Relaxed structures: Im-3m Nb(100) on P-6m2 WC(10-10)

4 cells of Nb(100) on 5 of WC(10-10), with [010] along [1-21-6]; the film is strained by −1.4% and −3.9% in the plane and +3.2% along its normal. The learned potential PET-MAD placed the film on the substrate, for up to three pairs of terminations. DFT then relaxed up to 6 Å on each side of the interface, with the rest of the substrate held and the rest of the film rigid, and the same atoms of each slab alone.

The interface (C25Nb28W25), relaxed in r2SCAN+rVV10:
78
Lattice="-5.6658 2.9049 0 -2.8329 -5.8098 0 0 0 35.84" pbc="T T F"
W -5.668 -2.905 6.562
W -2.835 -2.905 6.562
W -5.668 0 6.562
W -2.835 0 6.562
W -0.002 0 6.562
C -4.253 -4.358 7.288
C -7.086 -1.453 7.288
C -4.253 -1.453 7.288
C -1.42 -1.453 7.288
C -4.253 1.452 7.288
W -2.834 -4.357 8.993
W -5.667 -1.452 8.993
W -2.834 -1.452 8.993
W -5.667 1.452 8.993
W -2.834 1.452 8.993
C -7.087 -2.905 9.849
C -4.254 -2.905 9.849
C -1.421 -2.905 9.849
C -4.254 0 9.849
C -1.421 0 9.849
W -5.666 -2.905 11.523
W -2.833 -2.905 11.523
W -5.666 0 11.523
W -2.833 0 11.523
W 0 0 11.523
C -4.249 -4.357 12.362
C -7.082 -1.452 12.362
C -4.249 -1.452 12.362
C -1.416 -1.452 12.362
C -4.249 1.452 12.362
W -5.666 -4.355 14.042
W -2.832 -4.362 14.037
W -5.666 -1.452 14.044
W -2.833 -1.448 14.037
W -5.666 1.45 14.042
C -7.083 -2.906 14.895
C -4.246 -2.897 14.87
C -1.42 -2.913 14.87
C -4.248 0.001 14.895
C -1.416 0 14.863
W -5.66 -2.893 16.558
W -2.833 -2.905 16.559
W -5.671 -0.013 16.558
W -2.83 0.007 16.561
W -0.003 -0.008 16.561
C -4.252 -4.355 17.262
C -1.415 -1.456 17.263
C -7.152 -1.487 17.434
C -4.18 -1.418 17.434
C -4.249 1.452 17.438
Nb -3.369 -4.247 19.132
Nb -2.299 -1.563 19.132
Nb -6.602 -2.98 19.152
Nb -4.731 0.076 19.151
Nb -4.289 -2.196 20.984
Nb -7.045 -0.708 20.984
Nb -2.809 0.716 20.962
Nb -5.693 2.191 20.962
Nb -3.545 -4.349 22.63
Nb -6.388 -2.901 22.62
Nb -2.124 -1.457 22.63
Nb -4.947 -0.001 22.621
Nb -4.25 -2.176 24.315
Nb -7.083 -0.724 24.315
Nb -2.834 0.728 24.315
Nb -5.667 2.181 24.315
Nb -3.542 -4.356 26.016
Nb -6.375 -2.904 26.016
Nb -2.126 -1.451 26.016
Nb -4.958 0.001 26.016
Nb -4.251 -2.179 27.705
Nb -7.084 -0.726 27.705
Nb -2.835 0.726 27.705
Nb -5.668 2.179 27.705
Nb -3.545 -4.362 29.264
Nb -6.378 -2.91 29.264
Nb -2.129 -1.457 29.264
Nb -4.961 -0.005 29.264

The strained slab of Im-3m Nb(100) alone (Nb28), relaxed in r2SCAN+rVV10:
28
Lattice="-5.6658 2.9049 0 -2.8329 -5.8098 0 0 0 23.04" pbc="T T F"
Nb -3.554 -4.342 6.545
Nb -6.368 -2.904 6.546
Nb -2.127 -1.471 6.546
Nb -4.966 -0.007 6.546
Nb -4.252 -2.177 8.123
Nb -7.085 -0.725 8.119
Nb -2.836 0.728 8.112
Nb -5.669 2.18 8.109
Nb -3.544 -4.355 9.78
Nb -6.377 -2.902 9.78
Nb -2.125 -1.449 9.782
Nb -4.958 0.005 9.782
Nb -4.25 -2.174 11.518
Nb -7.083 -0.721 11.518
Nb -2.834 0.731 11.518
Nb -5.667 2.183 11.518
Nb -3.542 -4.353 13.219
Nb -6.375 -2.901 13.219
Nb -2.125 -1.448 13.219
Nb -4.958 0.004 13.219
Nb -4.251 -2.176 14.908
Nb -7.084 -0.724 14.908
Nb -2.835 0.729 14.908
Nb -5.668 2.181 14.908
Nb -3.545 -4.36 16.466
Nb -6.378 -2.907 16.466
Nb -2.128 -1.455 16.466
Nb -4.961 -0.002 16.466
